Relaxed point defects in Ag4ZnSi2S7 (Cc)

Each is one defect in a periodic cell, named by the atoms that it adds and removes. Nearby atoms may have rearranged, and its site needn't be the most stable one. Unless it was free, the lattice is the bulk crystal's, which may come from another functional.

Zn in place of one S atom (Ag24S41Si12Zn7, charge -1, atomic moments summing to 0.6 μB), loosely relaxed in r2SCAN:
84
Lattice="-0.7341 0 10.4294 8.5642 -9.8845 -0.0039 8.5642 9.8845 -0.0039" pbc="T T T"
Ag 4.727 -0.607 0.052
S 11.399 -5.651 0.455
S 2.814 -2.204 0.466
S 11.356 1.035 0.497
Ag 12.301 -1.31 0.81
Ag 12.322 5.331 0.798
Ag 3.798 1.95 1.01
S 15.136 2.174 1.326
S 6.585 5.424 1.396
S 6.724 -1.136 1.476
Zn 7.163 -5.434 1.725
Zn 7.209 1.201 1.711
Zn 7.131 7.696 1.726
S 10.361 -2.558 1.804
S 1.681 0.78 1.753
S 10.368 4.106 1.822
Si 10.789 -4.578 2.16
Si 2.171 -1.205 2.179
Si 10.747 2.082 2.187
S 5.43 -4.185 2.673
S 13.972 -0.914 2.671
S 5.489 2.343 2.846
Si 14.295 1.178 3.003
S 9.064 -5.456 3.081
Si 5.764 -2.109 3.1
Si 5.78 4.443 3.095
S 9.051 7.717 3.073
S 9.078 1.161 3.151
Ag 9.305 -8.014 3.73
S 12.413 -4.613 3.725
Ag 9.301 -1.383 3.748
S 3.854 -1.203 3.7
S 12.42 2.06 3.686
Ag 9.403 5.204 3.824
S 6.996 -8.441 4.684
Ag 4.415 -5.471 4.677
Ag 12.99 -2.268 4.689
S 7.1 4.762 4.734
S 7.047 -1.924 4.789
Ag 8.149 9.087 5.023
Ag 8.294 -4.137 5.14
Ag 4.374 1.041 5.063
Ag 8.171 2.473 5.149
S 10.962 -1.131 5.64
S 2.244 2.208 5.65
S 11.052 5.669 5.664
Ag 11.868 1.19 6.021
Ag 3.455 4.322 6.218
Ag 3.371 -1.842 6.257
S 6.173 -5.371 6.538
S 14.75 -2.13 6.529
S 6.344 1.141 6.633
Zn 6.571 -7.694 6.877
S 1.198 -0.806 6.902
S 9.977 2.583 6.904
S 10.005 -4.17 6.984
Zn 6.763 -1.122 7.015
Zn 6.833 5.527 6.958
Si 10.426 4.584 7.32
Si 10.392 -2.153 7.359
Si 1.631 1.204 7.435
S 13.487 0.875 7.917
S 5.224 4.221 7.96
S 5.043 -2.291 8.084
S 8.406 -7.768 8.249
Si 13.921 -1.192 8.24
Si 5.394 -4.39 8.261
S 8.737 -1.195 8.319
S 8.772 5.535 8.275
Si 5.521 2.101 8.425
Ag 9.026 -5.366 8.942
S 12.054 -2.137 8.886
Zn 3.359 1.348 8.943
Ag 9.193 1.337 8.86
S 12.077 4.543 8.86
Ag 9.037 8.099 9.035
S 6.723 -4.735 9.901
Ag 4.133 5.396 9.948
S 6.667 8.426 9.904
S 6.988 1.935 9.993
Ag 12.593 2.261 9.962
Ag 8.136 4.143 10.238
Ag 7.821 -9.086 10.314
Ag 8.017 -2.609 10.295

Zn in place of one S atom (Ag24S41Si12Zn7, charge -3, atomic moments summing to 0.4 μB), loosely relaxed in r2SCAN:
84
Lattice="-0.7341 0 10.4294 8.5642 -9.8845 -0.0039 8.5642 9.8845 -0.0039" pbc="T T T"
Ag 8.575 -2.484 0.018
Ag 8.516 4.335 0.103
S 11.447 1.04 0.472
S 11.385 -5.661 0.579
S 2.742 -2.307 0.563
Zn 5.991 1.213 0.631
Ag 12.307 -1.318 0.841
Ag 3.542 1.752 0.904
Ag 12.408 5.299 0.879
S 6.64 -7.716 1.374
S 6.48 5.506 1.365
S 6.715 -1.211 1.494
Zn 7.182 -5.429 1.735
Zn 7.156 7.718 1.735
S 10.351 -2.518 1.836
S 10.408 4.068 1.764
S 1.551 0.701 1.916
Si 10.784 -4.523 2.223
Si 10.722 2.028 2.168
Si 2.147 -1.276 2.267
S 14.001 -0.893 2.692
S 5.442 -4.263 2.768
S 5.536 2.413 2.812
S 9.055 1.171 3.02
Si 14.32 1.197 3.039
S 9.055 -5.41 3.14
Si 5.794 -2.162 3.093
Si 5.767 4.459 3.095
S 9.031 7.62 3.144
S 3.868 -1.256 3.735
Ag 9.244 -1.25 3.721
S 12.437 2.053 3.677
S 12.43 -4.509 3.758
Ag 9.523 5.063 3.831
Ag 9.299 -7.912 3.869
S 7.001 -8.448 4.737
Ag 12.962 -2.17 4.749
S 7.142 4.86 4.683
S 7.053 -2.026 4.815
Ag 12.891 4.347 4.756
Ag 4.485 1.135 4.892
Ag 8.335 2.535 4.977
Ag 8.205 9.103 5.011
Ag 8.242 -4.232 5.256
S 10.893 -1.103 5.685
S 2.359 2.177 5.681
S 11.03 5.687 5.759
Ag 11.895 1.212 6.032
Ag 3.428 4.378 6.131
Ag 3.413 -1.794 6.292
S 6.51 1.216 6.424
S 6.165 -5.447 6.567
S 14.764 -2.068 6.553
Zn 6.769 -1.027 6.949
S 1.224 -0.772 6.908
Zn 6.91 5.59 6.93
Zn 6.659 -7.733 6.963
S 10.004 -4.164 7.041
S 9.993 2.586 6.958
Si 10.374 -2.142 7.409
Si 10.416 4.578 7.408
Si 1.831 1.191 7.516
S 5.254 4.3 7.799
S 13.509 0.893 7.96
S 5.109 -2.295 8.086
Si 5.57 2.147 8.187
S 8.544 -7.743 8.255
Si 5.44 -4.4 8.273
Si 13.931 -1.176 8.28
S 8.694 -1.237 8.369
S 8.756 5.496 8.379
S 12.072 -2.154 8.91
Ag 9.211 1.233 8.893
S 12.11 4.578 8.912
Ag 9.114 -5.349 9.046
Zn 3.609 1.254 8.959
Ag 9.134 8.054 9.003
S 7.002 2.055 9.82
Ag 4.072 5.222 9.826
S 6.77 -4.746 9.913
S 6.717 8.431 9.911
Ag 12.663 2.329 10.031
Ag 7.995 -9.122 10.242
Ag 3.934 -0.873 10.294

Zn in place of one Ag atom (Ag23S42Si12Zn7, charge +1), loosely relaxed in r2SCAN:
84
Lattice="-0.7341 0 10.4294 8.5642 -9.8845 -0.0039 8.5642 9.8845 -0.0039" pbc="T T T"
Ag 8.578 -8.987 0.024
S 11.363 -5.557 0.456
S 2.732 -2.091 0.526
S 11.391 1.03 0.456
Ag 12.273 5.451 0.846
Ag 12.261 -1.314 0.933
Ag 3.698 1.985 0.853
S 6.588 -7.71 1.317
S 6.599 -1.137 1.376
S 6.61 5.444 1.352
Zn 7.115 -5.45 1.725
Zn 7.188 1.125 1.746
Zn 7.177 7.702 1.744
S 10.276 -2.564 1.833
S 10.36 4.088 1.771
S 1.681 0.891 1.997
Si 10.789 2.075 2.148
Si 10.779 -4.559 2.176
Si 2.15 -1.173 2.299
S 5.406 -4.206 2.706
S 14.016 -0.926 2.726
S 5.427 2.355 2.68
Si 14.371 1.157 3.004
Si 5.786 4.436 3.035
S 9.069 -5.536 3.133
Si 5.765 -2.124 3.063
S 9.106 1.148 3.105
S 9.035 7.766 3.199
S 12.445 -4.559 3.679
S 3.871 -1.213 3.74
S 12.5 2.074 3.67
Zn 9.352 -7.834 3.801
Ag 9.355 -1.391 3.82
Ag 9.385 5.188 3.765
S 7.235 -8.453 4.634
S 7.068 -1.912 4.731
S 7.082 4.695 4.702
Ag 4.439 -5.512 4.779
Ag 12.972 -2.249 4.763
Ag 4.445 1.14 4.769
Ag 8.32 2.505 5.118
Ag 8.215 -4.153 5.167
Ag 8.015 8.907 5.306
S 2.302 2.206 5.59
S 10.99 -1.037 5.679
S 10.979 5.532 5.678
Ag 11.946 1.3 6.042
Ag 11.935 -5.367 6.055
Ag 3.387 -2.051 6.121
S 6.225 -5.463 6.584
S 6.223 1.137 6.562
S 6.171 7.659 6.604
Zn 6.843 -7.716 6.939
S 9.973 -4.092 6.983
Zn 6.79 -1.126 6.96
S 1.371 -0.821 6.982
S 9.965 2.493 7.02
Zn 6.813 5.394 6.959
Si 10.389 -2.076 7.376
Si 1.768 1.177 7.371
Si 10.383 4.509 7.386
S 13.659 0.921 7.856
S 5.037 4.205 7.907
S 5.068 -2.367 7.956
Si 5.398 -4.456 8.279
S 8.699 -1.16 8.328
Si 13.955 -1.157 8.281
Si 5.396 2.125 8.25
S 8.701 5.439 8.342
S 8.702 -7.746 8.353
S 12.054 -2.039 8.915
S 3.47 1.247 8.854
S 12.059 4.551 8.916
Ag 9.019 -5.174 8.99
Ag 9.005 1.371 9.018
Ag 8.985 7.985 9.008
S 6.72 -4.721 9.933
S 6.691 1.865 9.918
Ag 12.624 2.217 9.887
S 6.708 8.524 9.947
Ag 12.644 -4.341 9.974
Ag 4.075 -1.041 10.008
Ag 7.905 -2.493 10.344
Ag 7.916 4.057 10.346

Zn in place of one Si atom (Ag24S42Si11Zn7, charge -2), loosely relaxed in r2SCAN:
84
Lattice="-0.7341 0 10.4294 8.5642 -9.8845 -0.0039 8.5642 9.8845 -0.0039" pbc="T T T"
S 11.369 -5.526 0.465
S 2.773 -2.255 0.466
S 11.387 1.05 0.491
Ag 3.778 2.009 0.839
Ag 12.296 5.301 0.836
Ag 12.304 -1.294 0.887
S 6.58 -1.125 1.381
S 15.166 2.141 1.36
S 6.594 5.471 1.387
Zn 7.161 -5.475 1.731
Zn 7.244 1.201 1.736
Zn 7.154 7.716 1.75
S 10.305 -2.501 1.804
S 1.763 0.786 1.811
S 10.331 4.09 1.805
Si 10.756 -4.512 2.164
Si 2.184 -1.23 2.173
Si 10.753 2.078 2.182
S 5.41 -4.261 2.675
S 13.996 -0.915 2.731
S 5.423 2.383 2.726
Si 5.765 -2.171 3.023
S 9.074 -5.477 3.087
Si 14.329 1.173 3.057
Si 5.776 4.454 3.068
S 9.062 7.726 3.112
S 9.103 1.179 3.183
S 12.419 -4.534 3.682
S 3.856 -1.294 3.682
S 12.443 2.067 3.703
Ag 9.423 -8.011 3.839
Ag 9.325 -1.359 3.793
Ag 9.364 5.148 3.819
S 7.075 -8.425 4.709
S 7.066 -2.033 4.692
S 7.077 4.724 4.727
Ag 4.437 -5.508 4.768
Ag 12.994 -2.258 4.788
Ag 4.387 1.004 4.794
Ag 8.311 -4.178 5.124
Ag 8.238 9.102 5.088
Ag 8.078 2.356 5.277
S 10.974 -1.066 5.676
S 2.404 2.24 5.742
S 10.995 5.562 5.685
Ag 11.985 -5.298 6.082
Ag 3.387 -1.982 6.142
Ag 11.919 1.266 6.082
S 6.265 1.029 6.416
S 6.222 -5.455 6.581
S 14.814 -2.055 6.557
Zn 6.824 -1.096 6.888
Zn 6.775 -7.723 6.962
S 9.95 -4.095 7.009
S 1.329 -0.81 6.967
S 9.972 2.519 7.019
Zn 6.745 5.54 6.974
Si 10.371 -2.083 7.392
Si 10.375 4.528 7.383
Si 1.817 1.18 7.457
S 5.108 -2.362 7.941
S 13.598 0.955 7.94
S 5.053 4.434 7.915
Zn 5.424 2.189 8.206
S 8.642 -7.756 8.33
Si 5.41 -4.44 8.265
S 8.704 -1.16 8.339
Si 13.948 -1.131 8.259
S 8.706 5.453 8.332
S 12.053 -2.02 8.896
S 3.389 1.193 8.906
S 12.076 4.552 8.889
Ag 9.017 -5.235 9.003
Ag 8.989 1.391 9.013
Ag 9.001 7.974 8.992
S 6.718 -4.715 9.928
S 6.685 8.482 9.932
Ag 4.049 -1 9.992
S 6.786 1.852 10.042
Ag 12.628 2.269 9.994
Ag 4.112 5.493 9.974
Ag 7.94 -9.109 10.348
Ag 7.905 4.045 10.319
Ag 7.869 -2.473 10.364

Zn in place of one Si atom (Ag24S42Si11Zn7, charge -1, atomic moments summing to 0.8 μB), loosely relaxed in r2SCAN:
84
Lattice="-0.7341 0 10.4294 8.5642 -9.8845 -0.0039 8.5642 9.8845 -0.0039" pbc="T T T"
S 11.387 -5.52 0.468
S 2.765 -2.261 0.465
S 11.347 1.055 0.475
Ag 3.775 2.017 0.843
Ag 12.288 5.302 0.84
Ag 12.296 -1.275 0.889
S 15.17 2.145 1.347
S 6.583 -1.113 1.379
S 6.595 5.469 1.4
Zn 7.169 -5.479 1.726
Zn 7.155 7.723 1.748
S 10.307 -2.5 1.806
S 1.766 0.783 1.804
Zn 7.241 1.197 1.757
S 10.314 4.09 1.79
Si 10.766 -4.511 2.169
Si 2.182 -1.235 2.173
Si 10.751 2.082 2.186
S 5.417 -4.259 2.663
S 13.995 -0.91 2.721
S 5.425 2.382 2.719
Si 5.767 -2.174 3.021
Si 14.339 1.177 3.047
S 9.085 -5.482 3.089
Si 5.771 4.454 3.078
S 9.056 7.736 3.119
S 9.1 1.186 3.193
S 12.417 -4.54 3.706
S 3.855 -1.302 3.687
S 12.449 2.075 3.687
Ag 9.454 -8.019 3.835
Ag 9.331 -1.341 3.786
Ag 9.347 5.167 3.795
S 7.09 -8.414 4.695
S 7.08 -2.052 4.687
S 7.08 4.695 4.739
Ag 4.459 -5.499 4.763
Ag 12.997 -2.253 4.773
Ag 4.378 0.997 4.762
Ag 8.359 -4.187 5.13
Ag 8.212 9.101 5.103
Ag 8.07 2.336 5.305
S 10.983 -1.056 5.672
S 10.989 5.532 5.668
S 2.42 2.241 5.751
Ag 11.935 -5.326 6.147
Ag 3.375 -2.024 6.141
Ag 11.947 1.271 6.073
S 6.237 1.007 6.407
S 6.238 -5.448 6.577
S 14.805 -2.063 6.552
Zn 6.778 -7.717 6.947
Zn 6.795 -1.13 6.872
S 1.337 -0.804 6.95
S 9.984 2.505 7.016
Zn 6.749 5.543 6.968
S 9.951 -4.073 7.051
Si 10.395 -2.05 7.399
Si 10.386 4.524 7.385
Si 1.813 1.178 7.468
S 5.088 -2.363 7.945
S 13.608 0.964 7.941
S 5.057 4.424 7.942
Zn 5.404 2.155 8.202
S 8.644 -7.751 8.327
Si 5.415 -4.442 8.26
S 8.687 -1.159 8.33
Si 13.962 -1.119 8.259
S 8.712 5.458 8.319
S 12.062 -2.006 8.901
S 3.383 1.184 8.919
S 12.081 4.544 8.889
Ag 9.015 -5.242 9.033
Ag 8.95 1.379 8.968
Ag 9.018 7.991 8.979
S 6.719 -4.695 9.93
S 6.699 8.471 9.926
Ag 4.042 -1.013 10.008
S 6.799 1.866 10.04
Ag 12.612 2.266 10.007
Ag 4.123 5.513 9.989
Ag 7.9 4.063 10.294
Ag 7.922 -9.098 10.353
Ag 7.851 -2.445 10.381

Si in place of one S atom (Ag24S41Si13Zn6, charge -2), loosely relaxed in r2SCAN:
84
Lattice="-0.7341 0 10.4294 8.5642 -9.8845 -0.0039 8.5642 9.8845 -0.0039" pbc="T T T"
S 11.329 -5.538 0.531
S 2.778 -2.279 0.513
S 11.36 1.047 0.475
Ag 12.285 -1.301 0.845
Ag 3.854 2 0.815
Ag 12.35 5.296 0.83
S 15.148 2.161 1.344
S 6.623 -1.165 1.411
S 6.563 5.462 1.368
Zn 7.092 1.174 1.645
Zn 7.155 -5.449 1.725
Zn 7.15 7.719 1.718
S 1.75 0.801 1.821
S 10.351 4.105 1.795
S 10.297 -2.461 1.85
Si 10.728 -4.481 2.201
Si 2.174 -1.21 2.185
Si 10.717 2.08 2.162
S 5.423 -4.222 2.71
S 13.972 -0.917 2.687
S 5.415 2.39 2.782
Si 14.29 1.174 3.017
S 9.034 -5.422 3.128
Si 5.749 -2.129 3.074
S 9.019 1.199 3.095
Si 5.753 4.474 3.068
S 9.041 7.728 3.099
S 12.409 -4.529 3.725
S 3.851 -1.238 3.716
S 12.392 2.043 3.679
Ag 9.318 -7.994 3.79
Ag 9.278 -1.318 3.824
Ag 9.403 5.199 3.801
S 6.999 -8.431 4.686
Ag 12.993 4.345 4.738
S 7.1 4.77 4.694
Ag 12.983 -2.235 4.756
S 7.025 -1.94 4.773
Ag 4.434 1.098 4.912
Ag 8.18 9.122 5.029
Ag 8.261 -4.126 5.176
Ag 8.118 2.428 5.191
S 10.96 -1.074 5.686
S 2.345 2.227 5.654
S 11.03 5.585 5.673
Ag 11.922 1.251 6.069
Ag 3.347 -1.927 6.211
Ag 3.425 4.447 6.161
S 6.217 -5.48 6.549
S 14.773 -2.117 6.56
S 6.332 1.171 6.582
S 1.246 -0.781 6.886
Zn 6.838 5.519 6.941
Zn 6.739 -7.753 6.956
S 9.978 -4.124 7.013
Zn 6.742 -1.083 6.987
S 9.975 2.546 6.962
Si 10.375 -2.111 7.395
Si 1.855 1.191 7.445
Si 10.41 4.546 7.361
S 13.566 0.905 7.94
S 5.19 4.259 7.903
S 5.072 -2.387 7.984
Si 5.43 -4.463 8.238
S 8.603 -7.76 8.269
S 8.704 -1.178 8.346
Si 13.946 -1.173 8.271
Si 5.37 2.102 8.342
S 8.755 5.503 8.314
S 12.064 -2.105 8.905
Ag 9.073 1.366 8.948
S 12.088 4.53 8.875
Ag 9.046 -5.318 8.999
Si 3.484 1.138 9.041
Ag 9.106 8.059 8.989
S 6.733 -4.737 9.91
S 6.85 1.956 9.945
Ag 4.079 5.359 9.93
S 6.719 8.458 9.914
Ag 12.621 2.257 9.983
Ag 4.056 -0.959 10.054
Ag 8.01 -9.112 10.298
Ag 7.982 4.154 10.314
Ag 7.918 -2.531 10.362

Si in place of one S atom (Ag24S41Si13Zn6, charge -1, atomic moments summing to 0.5 μB), loosely relaxed in r2SCAN:
84
Lattice="-0.7341 0 10.4294 8.5642 -9.8845 -0.0039 8.5642 9.8845 -0.0039" pbc="T T T"
S 11.38 -5.645 0.52
S 2.773 -2.277 0.516
S 11.365 1.04 0.481
Ag 12.321 -1.299 0.831
Ag 3.824 1.832 0.843
Ag 12.326 5.291 0.862
S 6.631 -1.173 1.406
S 15.149 2.169 1.355
S 6.575 5.447 1.366
Zn 7.151 -5.443 1.733
Zn 7.139 1.15 1.675
Zn 7.141 7.711 1.725
S 10.353 -2.54 1.775
S 1.702 0.774 1.823
S 10.333 4.09 1.806
Si 10.766 -4.554 2.183
Si 2.149 -1.233 2.201
Si 10.728 2.069 2.172
S 5.424 -4.214 2.72
S 13.978 -0.91 2.691
S 5.434 2.364 2.76
Si 14.293 1.182 3.029
S 9.046 -5.431 3.115
Si 5.753 -2.126 3.082
S 9.041 1.155 3.107
Si 5.765 4.454 3.062
S 9.025 7.718 3.127
S 12.425 -4.556 3.719
Ag 9.329 -1.397 3.737
S 3.847 -1.236 3.716
S 12.396 2.052 3.689
Ag 9.273 -7.988 3.771
Ag 9.395 5.205 3.808
S 6.991 -8.445 4.716
Ag 12.988 -2.232 4.739
Ag 12.986 4.357 4.74
S 7.096 4.72 4.707
S 7.053 -1.912 4.76
Ag 4.417 1.081 4.89
Ag 8.169 9.096 5.084
Ag 8.271 -4.12 5.164
Ag 8.163 2.406 5.19
S 2.332 2.244 5.615
S 10.953 -1.086 5.657
S 11.023 5.595 5.678
Ag 11.967 -5.414 6.147
Ag 11.923 1.227 6.075
Ag 3.379 -1.945 6.197
S 6.2 -5.396 6.567
S 14.778 -2.118 6.552
S 6.313 1.161 6.569
Zn 6.703 -7.679 6.945
S 1.29 -0.774 6.918
Zn 6.841 5.521 6.931
S 9.966 -4.123 7.026
Zn 6.763 -1.106 6.982
S 9.988 2.547 6.969
Si 10.38 -2.107 7.378
Si 1.782 1.234 7.385
Si 10.41 4.552 7.365
S 13.573 0.923 7.946
S 5.167 4.276 7.909
S 5.056 -2.315 8.038
S 8.588 -7.723 8.265
Si 5.403 -4.408 8.275
S 8.712 -1.159 8.331
Si 13.955 -1.158 8.261
Si 5.434 2.155 8.291
S 8.743 5.497 8.313
S 12.071 -2.098 8.883
S 12.077 4.555 8.892
Ag 9.047 -5.269 9.045
Si 3.468 1.212 8.965
Ag 9.084 1.382 8.958
Ag 9.076 8.033 8.991
S 6.72 -4.723 9.923
S 6.833 1.934 9.933
S 6.713 8.454 9.914
Ag 12.617 2.273 9.998
Ag 4.065 5.431 9.957
Ag 3.972 -0.787 10.214
Ag 7.981 -9.115 10.272
Ag 7.949 -2.541 10.324
Ag 8.018 4.112 10.293

Si in place of one Ag atom (Ag23S42Si13Zn6, charge +3), loosely relaxed in r2SCAN:
84
Lattice="-0.7341 0 10.4294 8.5642 -9.8845 -0.0039 8.5642 9.8845 -0.0039" pbc="T T T"
Ag 8.554 -8.937 0.009
S 11.355 -5.62 0.449
S 2.657 -1.787 0.534
S 11.426 0.967 0.457
Ag 3.846 1.985 0.717
Ag 3.623 -4.157 0.823
Ag 12.135 -1.396 1.067
S 15.131 2.187 1.202
S 6.631 5.431 1.315
S 6.632 -1.137 1.395
Zn 6.906 -5.43 1.641
Zn 7.24 1.127 1.731
S 10.42 4.103 1.705
Zn 7.195 7.679 1.708
S 10.164 -2.717 1.941
Si 10.828 2.089 2.1
Si 10.867 -4.65 2.199
S 1.604 1.018 2.162
Si 2.135 -1.152 2.431
S 5.454 2.346 2.633
S 5.327 -4.165 2.722
S 14.063 -0.919 2.732
Si 14.381 1.165 2.878
Si 5.845 4.419 3.012
Si 5.771 -2.098 3.078
S 9.154 1.166 3.083
S 9.049 -5.668 3.211
S 9.02 7.748 3.232
S 12.568 2.083 3.64
S 12.499 -4.585 3.679
Ag 9.438 5.126 3.719
Si 9.322 -7.768 3.83
S 3.875 -1.157 3.803
Ag 9.368 -1.32 3.874
S 7.365 -8.409 4.578
S 7.085 -1.955 4.737
S 7.126 4.693 4.679
Ag 12.958 -2.259 4.753
Ag 4.497 1.24 4.752
Ag 12.94 4.348 4.803
Ag 8.393 2.516 5.104
Ag 8.09 -4.208 5.32
Ag 7.985 8.869 5.3
S 2.2 2.202 5.488
S 11.019 -1.018 5.706
S 10.946 5.551 5.691
Ag 11.978 -5.336 6.04
Ag 11.947 1.343 5.981
Ag 3.399 -2.081 6.161
S 6.246 1.134 6.516
S 6.167 -5.509 6.611
S 6.152 7.624 6.609
Zn 6.827 -1.121 6.945
Zn 6.805 5.364 6.946
S 10.002 -4.096 6.953
S 1.33 -0.855 6.956
S 9.995 2.496 7.037
Zn 6.832 -7.66 7.193
Si 10.411 -2.076 7.388
Si 1.707 1.118 7.385
Si 10.375 4.518 7.404
S 13.658 0.871 7.802
S 5.023 4.173 7.889
S 5.091 -2.368 7.952
Si 5.414 2.101 8.209
Si 5.37 -4.456 8.307
S 8.709 -1.178 8.337
Si 13.957 -1.202 8.297
S 8.773 -7.69 8.415
S 8.667 5.399 8.359
S 3.477 1.172 8.752
Ag 8.954 7.866 8.941
Ag 9.055 -5.028 9.007
S 12.045 -2.034 8.969
Ag 9.035 1.349 9.018
S 12.023 4.607 8.975
Ag 12.539 2.188 9.721
S 6.738 -4.726 9.927
S 6.694 1.812 9.879
Ag 12.639 -4.365 9.963
Ag 4.149 -1.119 10.02
S 6.735 8.563 9.957
Ag 7.892 -2.45 10.362
Ag 7.891 4.004 10.364

Si in place of one Ag atom (Ag23S42Si13Zn6, charge +2, atomic moments summing to 0.6 μB), loosely relaxed in r2SCAN:
84
Lattice="-0.7341 0 10.4294 8.5642 -9.8845 -0.0039 8.5642 9.8845 -0.0039" pbc="T T T"
S 11.344 -5.588 0.473
S 2.722 -2.062 0.508
S 11.401 1.013 0.455
Ag 3.76 1.969 0.807
Ag 12.269 5.501 0.848
Ag 12.253 -1.323 0.981
S 6.63 -7.706 1.298
S 6.614 5.438 1.337
S 6.609 -1.137 1.372
Zn 7.036 -5.412 1.694
Zn 7.203 1.122 1.735
Zn 7.187 7.689 1.721
S 10.373 4.095 1.753
S 10.257 -2.583 1.86
S 1.715 0.885 1.976
Si 10.795 2.082 2.13
Si 10.824 -4.554 2.183
Si 2.17 -1.2 2.307
S 5.379 -4.181 2.734
S 14.058 -0.908 2.745
S 5.439 2.362 2.668
Si 14.364 1.18 2.958
Si 5.807 4.437 3.03
Si 5.765 -2.101 3.064
S 9.118 1.15 3.091
S 9.019 -5.468 3.166
S 9.038 7.749 3.182
S 12.461 -4.56 3.685
S 3.873 -1.181 3.748
S 12.511 2.073 3.672
Ag 9.401 5.179 3.746
Si 9.289 -7.762 3.771
Ag 9.371 -1.353 3.841
S 7.244 -8.419 4.655
S 7.074 -1.888 4.725
S 7.093 4.708 4.699
Ag 12.971 -2.239 4.758
Ag 4.438 1.224 4.776
Ag 12.964 4.358 4.796
Ag 8.405 2.563 5.072
Ag 8.134 -4.106 5.282
Ag 8.094 8.931 5.251
S 2.178 2.197 5.536
S 11.002 -1.031 5.699
S 10.956 5.542 5.693
Ag 11.959 -5.388 6.04
Ag 11.949 1.312 6.034
Ag 3.388 -2.058 6.117
S 6.198 1.139 6.549
S 6.203 -5.495 6.594
S 6.185 7.653 6.595
S 9.996 -4.103 6.962
Zn 6.791 -1.116 6.95
S 1.348 -0.842 6.992
S 9.973 2.492 7.027
Zn 6.782 5.382 6.96
Zn 6.831 -7.698 7.093
Si 10.396 -2.082 7.385
Si 1.735 1.147 7.407
Si 10.376 4.508 7.402
S 5.068 -2.388 7.935
S 13.652 0.882 7.85
S 5.008 4.181 7.904
Si 5.384 2.106 8.249
Si 5.383 -4.474 8.289
S 8.694 -1.176 8.326
Si 13.96 -1.199 8.279
S 8.67 5.41 8.345
S 8.733 -7.713 8.401
S 3.467 1.19 8.836
S 12.051 -2.047 8.945
S 12.046 4.558 8.946
Ag 9.056 -5.083 9
Ag 9.003 1.352 9.01
Ag 8.968 7.888 8.976
Ag 12.622 2.175 9.844
S 6.736 -4.731 9.924
S 6.687 1.847 9.909
S 6.719 8.528 9.949
Ag 12.633 -4.366 9.979
Ag 4.109 -1.11 9.991
Ag 7.913 4.03 10.35
Ag 7.887 -9.025 10.421
Ag 7.889 -2.471 10.355

Si in place of one Zn atom (Ag24S42Si13Zn5, charge +2), loosely relaxed in r2SCAN:
84
Lattice="-0.7341 0 10.4294 8.5642 -9.8845 -0.0039 8.5642 9.8845 -0.0039" pbc="T T T"
S 11.352 1.035 0.445
S 11.356 -5.56 0.468
S 2.788 -2.225 0.503
Ag 12.343 -1.304 0.836
Ag 12.32 5.325 0.828
Ag 3.691 2.012 0.944
S 6.609 5.458 1.341
S 6.535 -0.92 1.403
S 15.137 2.184 1.372
Si 7.103 1.163 1.691
Zn 7.16 7.776 1.726
Zn 7.177 -5.443 1.75
S 10.341 -2.512 1.776
S 1.706 0.816 1.834
S 10.323 4.136 1.817
Si 10.789 2.136 2.09
Si 10.738 -4.537 2.168
Si 2.142 -1.194 2.189
S 5.454 -4.089 2.657
S 13.969 -0.925 2.706
S 5.522 2.288 2.667
S 8.9 1.165 2.943
Si 14.299 1.164 3.038
Si 5.812 4.509 3.038
S 9.035 7.75 3.129
S 9.055 -5.414 3.15
Si 5.711 -2.038 3.151
S 12.432 -4.654 3.695
S 3.813 -1.196 3.748
S 12.363 2.05 3.676
Ag 9.342 -7.945 3.848
Ag 9.359 -1.493 3.788
Ag 9.342 5.251 3.83
S 7.031 -8.469 4.71
Ag 4.444 -5.508 4.699
Ag 13.006 -2.332 4.746
S 7.076 -1.801 4.741
S 7.057 4.647 4.738
Ag 4.463 0.977 4.944
Ag 8.328 2.483 5.063
Ag 8.161 -4.121 5.196
Ag 8.21 9.081 5.155
S 11.007 -1.072 5.608
S 2.455 2.254 5.697
S 11.001 5.534 5.676
Ag 3.364 -2.036 6.147
Ag 11.923 1.239 6.107
Ag 11.98 -5.321 6.197
S 6.207 -5.44 6.558
S 6.231 7.706 6.557
S 6.273 1.157 6.73
Zn 6.771 -7.71 6.937
S 9.958 -4.089 6.98
Zn 6.787 -1.158 7.01
S 1.375 -0.791 7.003
S 9.931 2.493 6.967
Zn 6.801 5.468 6.996
Si 10.403 -2.08 7.329
Si 1.786 1.218 7.375
Si 10.391 4.502 7.372
S 13.626 0.92 7.908
S 5.058 -2.37 7.964
S 5.098 4.215 8.062
Si 13.98 -1.161 8.241
S 8.672 -7.75 8.321
Si 5.394 -4.467 8.271
S 8.733 -1.128 8.29
Si 5.308 2.13 8.332
S 8.714 5.426 8.344
S 12.066 -2.033 8.853
S 12.066 4.494 8.89
Ag 9.029 -5.282 8.957
S 3.45 1.241 8.963
Ag 9.053 1.374 8.972
Ag 9.025 7.966 9.009
S 6.712 -4.72 9.926
S 6.715 8.465 9.912
Ag 12.564 -4.242 10.041
Ag 4.034 -1.08 9.953
Ag 12.667 2.187 9.967
S 6.755 1.853 10.098
Ag 8.187 -2.697 10.163
Ag 7.895 -9.086 10.352
Ag 7.926 4.136 10.372
